Relaxed structures: C2/c BiO2(100) on P31c Si3N4(10-10)

3 cells of BiO2(100) on 2 of Si3N4(10-10), with [001] along [0001]; the film is strained by +0.9% and −0.1% in the plane and +0.1% along its normal. The learned potential PET-MAD placed the film on the substrate, for up to three pairs of terminations. DFT then relaxed up to 6 Å on each side of the interface, with the rest of the substrate held and the rest of the film rigid, and the same atoms of each slab alone.

The interface (48 Bi, 96 N, 96 O and 72 Si atoms), relaxed in r2SCAN+rVV10:
312
Lattice="5.6136 0 0 0 15.4883 0 0 0 56" pbc="T T F"
Si 5.57 0.753 6.525
Si 5.57 8.497 6.525
N 1.598 1.053 6.667
N 1.598 8.797 6.667
N 2.188 3.832 6.802
N 2.188 11.576 6.802
N 4.275 1.631 6.997
N 0.08 6.882 7.017
N 4.275 9.376 6.997
N 0.08 14.626 7.017
Si 2.639 2.337 7.149
Si 2.639 10.081 7.149
N 2.951 6.314 7.374
N 2.951 14.058 7.374
Si 1.681 7.311 7.627
Si 1.681 15.055 7.627
Si 2.659 4.718 8.117
Si 4.455 6.425 8.136
Si 2.659 12.462 8.117
Si 4.455 14.169 8.136
Si 4.406 1.581 8.815
N 4.346 4.861 8.813
Si 4.406 9.325 8.815
N 4.346 12.605 8.813
N 2.893 2.305 8.966
N 2.893 10.049 8.966
N 0.167 2.429 9.304
N 1.585 7.73 9.297
N 4.462 7.704 9.311
N 0.167 10.174 9.304
N 4.462 15.448 9.311
N 1.585 15.474 9.297
N 1.467 4.974 9.431
N 1.467 12.718 9.431
Si 5.582 4.106 9.742
Si 5.582 11.85 9.742
Si 1.6 1.611 9.828
Si 1.6 9.356 9.828
Si 1.617 6.413 10.381
Si 1.617 14.157 10.381
Si 4.442 7.4 10.983
Si 4.442 15.145 10.983
N 0.223 6.506 11.402
N 3.018 6.502 11.379
N 0.223 14.25 11.402
N 3.018 14.246 11.379
N 1.53 1.687 11.55
N 5.298 3.872 11.474
N 1.53 9.431 11.55
N 5.298 11.616 11.474
N 4.337 1.158 11.855
N 4.337 8.902 11.855
Si 5.612 2.301 12.125
Si 5.612 10.045 12.125
Si 5.612 5.221 12.509
Si 5.612 12.966 12.509
Si 2.806 1.349 12.675
Si 2.806 9.093 12.675
Si 2.806 6.173 13.059
Si 2.806 13.917 13.059
N 1.53 5.03 13.329
N 1.53 12.774 13.329
N 4.337 5.559 13.634
N 4.337 13.303 13.634
N 2.491 0 13.71
N 2.491 7.744 13.71
N 3.025 2.628 13.832
N 0.218 2.664 13.812
N 0.218 10.409 13.812
N 3.025 10.372 13.832
Si 1.64 3.558 14.246
Si 1.64 11.303 14.246
Si 4.447 2.557 14.824
Si 4.447 10.301 14.824
Si 2.806 0.222 15.396
Si 4.447 5.501 15.367
Si 2.806 7.966 15.396
Si 4.447 13.245 15.367
N 4.337 1.028 15.64
N 4.337 8.772 15.64
N 1.644 3.872 15.945
N 4.45 3.872 15.945
N 3.025 6.324 15.924
N 1.644 11.616 15.945
N 4.45 11.616 15.945
N 3.025 14.068 15.924
N 0.218 6.324 15.966
N 0.218 14.068 15.966
N 1.53 1.028 16.25
N 1.53 8.772 16.25
Si 5.612 0.222 16.495
Si 1.64 5.501 16.523
Si 5.612 7.966 16.495
Si 1.64 13.245 16.523
Si 1.64 2.557 17.067
Si 1.64 10.301 17.067
Si 4.447 3.558 17.645
Si 4.447 11.303 17.645
N 0.218 2.628 18.058
N 3.025 2.664 18.079
N 0.218 10.372 18.058
N 3.025 10.409 18.079
N 5.298 0 18.181
N 5.298 7.744 18.181
N 1.53 5.559 18.256
N 1.53 13.303 18.256
N 4.337 5.03 18.561
N 4.337 12.774 18.561
Si 5.612 6.173 18.832
Si 5.612 13.917 18.832
Si 5.612 1.349 19.216
Si 5.612 9.093 19.216
Si 2.806 5.221 19.381
Si 2.806 12.966 19.381
Si 2.806 2.301 19.765
Si 2.806 10.045 19.765
N 1.53 1.158 20.036
N 1.53 8.902 20.036
N 4.34 1.687 20.337
N 4.351 9.463 20.336
N 2.498 11.621 20.429
N 2.537 3.886 20.461
N 0.232 6.513 20.517
N 3.036 6.507 20.525
N 3.029 14.227 20.527
N 0.203 14.252 20.514
Si 1.647 7.431 20.948
Si 1.631 15.143 20.92
Si 4.451 6.451 21.523
Si 4.436 14.123 21.546
Si 4.363 1.571 22.057
Si 4.482 9.434 22.069
Si 2.793 11.851 22.132
Si 2.828 4.113 22.182
N 4.324 12.636 22.449
N 4.327 5.009 22.512
N 2.954 2.429 22.608
N 1.678 7.779 22.625
N 4.491 7.796 22.584
N 3.044 10.215 22.629
N 1.587 15.448 22.584
N 4.326 15.434 22.631
N 0.225 10.246 22.746
N 0.042 2.293 22.897
N 1.528 12.633 23.025
N 1.63 4.928 23.133
Si 1.594 1.568 23.169
Si 1.66 9.403 23.21
Si 5.604 11.867 23.409
Si 5.571 4.747 23.751
Si 1.772 6.528 23.821
Si 1.511 14.19 23.77
Si 4.576 7.43 24.254
Si 4.274 15.064 24.34
Si 5.294 2.138 24.637
N 0.212 6.337 24.568
N 0.058 14.218 24.65
N 1.348 1.545 24.889
N 3.015 7.023 24.917
N 2.735 14.525 24.911
N 1.714 9.426 24.969
N 5.142 3.758 25.063
N 5.411 11.568 25.128
N 4.676 8.854 25.233
N 4.11 1.07 25.257
Si 3.049 8.636 25.712
Si 0.24 10.042 25.697
Si 2.456 0.559 25.799
Bi 0.339 13.21 26.594
Bi 0.454 3.339 27.068
Bi 0.736 7.391 27.153
O 1.8 0.3 27.263
O 2.958 8.695 27.318
O 0.429 9.831 27.333
O 4.223 14.178 27.44
O 1.279 5.242 27.695
O 4.234 4.087 27.851
O 4.981 1.564 28.613
O 4.831 11.801 28.598
O 2.008 12.503 28.63
O 4.874 6.806 28.665
O 1.92 2.497 29.028
O 1.801 7.397 29.093
Bi 3.78 13.475 29.321
Bi 1.047 0.593 29.377
Bi 3.681 8.336 29.419
Bi 0.89 10.919 29.372
Bi 3.824 3.092 29.549
Bi 1.07 5.556 29.736
O 2.569 9.934 30.133
O 5.547 14.433 30.115
O 2.731 15.154 30.144
O 5.342 9.345 30.205
O 5.473 4.091 30.535
O 2.792 4.78 30.485
O 0.555 1.355 31.314
O 3.358 7.507 31.32
O 0.54 11.693 31.311
O 3.374 12.667 31.27
O 3.4 2.308 31.391
O 0.497 6.562 31.4
Bi 4.276 0.639 32.404
Bi 1.444 3.043 32.417
Bi 4.276 5.802 32.404
Bi 1.444 8.206 32.417
Bi 4.276 10.965 32.404
Bi 1.444 13.369 32.417
O 2.363 1.395 33.503
O 5.173 2.29 33.503
O 2.363 6.558 33.503
O 5.173 7.452 33.503
O 2.363 11.72 33.503
O 5.173 12.615 33.503
O 2.982 4.084 34.492
O 0.176 4.751 34.488
O 2.982 9.246 34.492
O 0.176 9.914 34.488
O 2.982 14.409 34.492
O 0.176 15.077 34.488
Bi 1.867 0.55 35.342
Bi 4.671 3.132 35.342
Bi 1.867 5.713 35.342
Bi 4.671 8.295 35.342
Bi 1.867 10.875 35.342
Bi 4.671 13.457 35.342
O 3.553 1.514 36.196
O 0.745 2.174 36.193
O 3.553 6.676 36.196
O 0.745 7.336 36.193
O 3.553 11.839 36.196
O 0.745 12.499 36.193
O 4.169 3.981 37.179
O 1.367 4.863 37.178
O 4.169 9.144 37.179
O 1.367 10.026 37.178
O 4.169 14.307 37.179
O 1.367 15.189 37.178
Bi 5.077 0.462 38.281
Bi 2.296 3.221 38.267
Bi 5.077 5.624 38.281
Bi 2.296 8.384 38.267
Bi 5.077 10.787 38.281
Bi 2.296 13.546 38.267
O 0.382 3.976 39.366
O 3.192 4.871 39.366
O 0.382 9.139 39.366
O 3.192 10.034 39.366
O 0.382 14.302 39.366
O 3.192 15.196 39.366
O 1.001 1.502 40.355
O 3.81 2.17 40.352
O 1.001 6.665 40.355
O 3.81 7.332 40.352
O 1.001 11.828 40.355
O 3.81 12.495 40.352
Bi 2.691 0.55 41.205
Bi 5.5 3.131 41.205
Bi 2.691 5.713 41.205
Bi 5.5 8.294 41.205
Bi 2.691 10.876 41.205
Bi 5.5 13.457 41.205
O 1.572 4.095 42.06
O 4.378 4.755 42.056
O 1.572 9.258 42.06
O 4.378 9.918 42.056
O 1.572 14.421 42.06
O 4.378 15.081 42.056
O 2.189 1.4 43.042
O 5.001 2.282 43.041
O 2.189 6.563 43.042
O 5.001 7.445 43.041
O 2.189 11.725 43.042
O 5.001 12.607 43.041
Bi 0.316 0.639 44.13
Bi 3.097 3.043 44.144
Bi 0.316 5.802 44.13
Bi 3.097 8.206 44.144
Bi 0.316 10.965 44.13
Bi 3.097 13.369 44.144
O 1.201 2.309 45.212
O 1.201 7.472 45.212
O 1.201 12.635 45.212
O 4.019 1.397 45.275
O 4.019 6.56 45.275
O 4.019 11.723 45.275
O 1.899 4.734 46.147
O 1.899 9.896 46.147
O 1.899 15.059 46.147
O 4.632 4.054 46.194
O 4.632 9.217 46.194
O 4.632 14.38 46.194
Bi 0.731 3.2 47.03
Bi 0.731 8.363 47.03
Bi 0.731 13.526 47.03
Bi 3.579 0.496 47.084
Bi 3.579 5.659 47.084
Bi 3.579 10.821 47.084
O 5.373 1.428 47.791
O 5.373 6.591 47.791
O 5.373 11.754 47.791
O 2.306 2.061 47.891
O 2.306 7.224 47.891
O 2.306 12.386 47.891
O 0.4 4.034 48.875
O 3.075 4.965 48.94
O 0.4 9.197 48.875
O 3.075 10.128 48.94
O 0.4 14.359 48.875
O 3.075 15.291 48.94
Bi 1.211 0.745 49.397
Bi 1.211 5.907 49.397
Bi 1.211 11.07 49.397

The strained slab of C2/c BiO2(100) alone (48 Bi and 96 O atoms), relaxed in r2SCAN+rVV10:
144
Lattice="5.6136 0 0 0 15.4883 0 0 0 35.84" pbc="T T F"
Bi 0.502 2.952 6.821
Bi 0.501 8.115 6.822
Bi 0.501 13.277 6.822
O 4.255 3.895 7.269
O 1.335 4.798 7.348
O 4.255 9.058 7.269
O 1.335 9.961 7.348
O 4.255 14.221 7.269
O 1.335 15.124 7.348
O 5.035 1.642 8.315
O 5.035 6.805 8.315
O 5.035 11.967 8.315
O 1.972 2.242 8.401
O 1.973 7.404 8.401
O 1.972 12.567 8.401
Bi 3.742 3.201 9.114
Bi 3.742 8.364 9.114
Bi 3.743 13.526 9.114
Bi 0.99 0.489 9.174
Bi 0.99 5.652 9.174
Bi 0.99 10.814 9.174
O 5.422 4.125 10.044
O 2.68 4.781 10.03
O 5.422 9.289 10.045
O 2.68 9.944 10.03
O 5.422 14.451 10.044
O 2.68 15.106 10.03
O 3.315 2.281 10.923
O 3.315 7.444 10.923
O 3.315 12.607 10.923
O 0.521 1.386 10.989
O 0.521 6.549 10.989
O 0.521 11.712 10.989
Bi 4.247 0.646 12.051
Bi 1.415 3.05 12.064
Bi 4.247 5.809 12.051
Bi 1.415 8.213 12.064
Bi 4.247 10.972 12.051
Bi 1.415 13.375 12.064
O 2.334 1.402 13.15
O 2.334 6.565 13.15
O 2.334 11.727 13.15
O 5.144 2.296 13.15
O 5.144 7.459 13.15
O 5.144 12.622 13.15
O 2.953 4.091 14.139
O 0.148 4.758 14.135
O 2.953 9.253 14.139
O 0.148 9.921 14.135
O 2.953 14.416 14.139
O 0.148 15.083 14.135
Bi 1.838 0.557 14.989
Bi 4.643 3.139 14.989
Bi 1.838 5.719 14.989
Bi 4.643 8.301 14.989
Bi 1.838 10.882 14.989
Bi 4.643 13.464 14.989
O 3.524 1.52 15.843
O 0.716 2.181 15.84
O 3.524 6.683 15.843
O 0.716 7.343 15.84
O 3.524 11.846 15.843
O 0.716 12.506 15.84
O 4.14 3.988 16.826
O 1.339 4.87 16.825
O 4.14 9.151 16.826
O 1.339 10.033 16.825
O 4.14 14.314 16.826
O 1.339 15.196 16.825
Bi 5.049 0.469 17.927
Bi 2.267 3.228 17.914
Bi 5.049 5.631 17.927
Bi 2.267 8.391 17.914
Bi 5.049 10.794 17.927
Bi 2.267 13.553 17.914
O 0.353 3.983 19.013
O 3.164 4.878 19.014
O 0.353 9.146 19.013
O 3.164 10.04 19.014
O 0.353 14.309 19.013
O 3.164 15.203 19.014
O 0.972 1.509 20.002
O 3.781 2.177 19.999
O 0.972 6.672 20.002
O 3.781 7.339 19.999
O 0.972 11.835 20.002
O 3.781 12.502 19.999
Bi 2.662 0.557 20.852
Bi 5.471 3.138 20.852
Bi 2.662 5.72 20.852
Bi 5.471 8.301 20.852
Bi 2.662 10.883 20.852
Bi 5.471 13.464 20.852
O 1.544 4.102 21.707
O 4.349 4.762 21.703
O 1.544 9.265 21.707
O 4.349 9.925 21.703
O 1.544 14.427 21.707
O 4.349 15.088 21.703
O 2.16 1.407 22.689
O 4.972 2.289 22.688
O 2.16 6.569 22.689
O 4.972 7.452 22.688
O 2.16 11.732 22.689
O 4.972 12.614 22.688
Bi 0.287 0.646 23.777
Bi 3.068 3.05 23.791
Bi 0.287 5.809 23.777
Bi 3.068 8.213 23.791
Bi 0.287 10.972 23.777
Bi 3.068 13.375 23.791
O 3.99 1.404 24.922
O 1.172 2.316 24.859
O 3.99 6.567 24.922
O 1.172 7.479 24.859
O 3.99 11.73 24.922
O 1.172 12.642 24.859
O 4.604 4.061 25.841
O 1.87 4.74 25.794
O 4.604 9.224 25.841
O 1.87 9.903 25.794
O 4.604 14.386 25.841
O 1.87 15.066 25.794
Bi 3.55 0.503 26.731
Bi 0.703 3.207 26.677
Bi 3.55 5.665 26.731
Bi 0.703 8.37 26.677
Bi 3.55 10.828 26.731
Bi 0.703 13.533 26.677
O 5.345 1.435 27.438
O 5.345 6.598 27.438
O 5.345 11.761 27.438
O 2.277 2.068 27.538
O 2.277 7.231 27.538
O 2.277 12.393 27.538
O 0.371 4.041 28.522
O 0.371 9.204 28.522
O 0.371 14.366 28.522
O 3.047 4.972 28.587
O 3.047 10.135 28.587
O 3.047 15.298 28.587
Bi 1.182 0.752 29.044
Bi 1.182 5.914 29.044
Bi 1.182 11.077 29.044
